Relaxed crystal structures

Sr3Ir (Cmcm), relaxed in rev-vdW-DF2:
{"group": "Cmcm", "cell": {"a": 4.277, "b": 13.479, "c": 9.75}, "sites": [["Sr", "4c", 0, 0.0853, 0.25], ["Sr", "8f", 0, 0.3468, 0.0695], ["Ir", "4c", 0, 0.7418, 0.25]]}

SrIrIn2 (Cmcm), relaxed in rev-vdW-DF2:
{"group": "Cmcm", "cell": {"a": 4.322, "b": 10.986, "c": 8.088}, "sites": [["Sr", "4c", 0, 0.0618, 0.25], ["In", "8f", 0, 0.3478, 0.0524], ["Ir", "4c", 0, 0.7803, 0.25]]}

SrIrSn2 (Cmcm), relaxed in rev-vdW-DF2:
{"group": "Cmcm", "cell": {"a": 4.374, "b": 11.469, "c": 7.698}, "sites": [["Sr", "4c", 0, 0.0624, 0.25], ["Sn", "8f", 0, 0.3478, 0.0491], ["Ir", "4c", 0, 0.7853, 0.25]]}

CaIrSn2 (Cmcm), relaxed in rev-vdW-DF2:
{"group": "Cmcm", "cell": {"a": 4.309, "b": 10.793, "c": 7.648}, "sites": [["Ca", "4c", 0, 0.0686, 0.25], ["Sn", "8f", 0, 0.3567, 0.0459], ["Ir", "4c", 0, 0.7879, 0.25]]}

CaIrGe2 (Cmcm), relaxed in rev-vdW-DF2:
{"group": "Cmcm", "cell": {"a": 4.109, "b": 10.563, "c": 6.971}, "sites": [["Ca", "4c", 0, 0.0695, 0.25], ["Ge", "8f", 0, 0.352, 0.0472], ["Ir", "4c", 0, 0.791, 0.25]]}

YIrSn2 (Cmcm), relaxed in rev-vdW-DF2:
{"group": "Cmcm", "cell": {"a": 4.392, "b": 10.788, "c": 7.381}, "sites": [["Y", "4c", 0, 0.0747, 0.25], ["Sn", "8f", 0, 0.3607, 0.0416], ["Ir", "4c", 0, 0.7997, 0.25]]}

NaIrSn2 (Cmcm), relaxed in rev-vdW-DF2:
{"group": "Cmcm", "cell": {"a": 4.266, "b": 10.742, "c": 7.579}, "sites": [["Na", "4c", 0, 0.0662, 0.25], ["Sn", "8f", 0, 0.3569, 0.0444], ["Ir", "4c", 0, 0.7881, 0.25]]}

SrIrPb2 (Cmcm), relaxed in rev-vdW-DF2:
{"group": "Cmcm", "cell": {"a": 4.458, "b": 11.475, "c": 8.113}, "sites": [["Sr", "4c", 0, 0.0669, 0.25], ["Pb", "8f", 0, 0.3528, 0.0479], ["Ir", "4c", 0, 0.7857, 0.25]]}

MgIrSn2 (Cmcm), relaxed in optB86b-vdW:
{"group": "Cmcm", "cell": {"a": 4.065, "b": 9.902, "c": 8.16}, "sites": [["Mg", "4c", 0, 0.0687, 0.25], ["Sn", "8f", 0, 0.3589, 0.0456], ["Ir", "4c", 0, 0.7822, 0.25]]}

BaIrSn2 (Cmcm), relaxed in rev-vdW-DF2:
{"group": "Cmcm", "cell": {"a": 4.396, "b": 12.416, "c": 7.742}, "sites": [["Ba", "4c", 0, 0.0547, 0.25], ["Sn", "8f", 0, 0.3368, 0.0511], ["Ir", "4c", 0, 0.7822, 0.25]]}

CaIrSn2 (Immm), relaxed in rev-vdW-DF2:
{"group": "Immm", "cell": {"a": 4.609, "b": 9.67, "c": 17.047}, "sites": [["Ca", "4g", 0, 0.2389, 0], ["Ca", "4i", 0, 0, 0.2072], ["Ir", "8l", 0, 0.2538, 0.3535], ["Sn", "4i", 0, 0, 0.4144], ["Sn", "4j", 0.5, 0, 0.0826], ["Sn", "8l", 0, 0.3424, 0.1998]]}

CaIrSn2 (Cmcm), relaxed in rev-vdW-DF2:
{"group": "Cmcm", "cell": {"a": 4.453, "b": 19.603, "c": 4.511}, "sites": [["Ca", "4c", 0, 0.1158, 0.25], ["Ir", "4c", 0, 0.3245, 0.25], ["Sn", "4c", 0, 0.4559, 0.25], ["Sn", "4c", 0, 0.7485, 0.25]]}
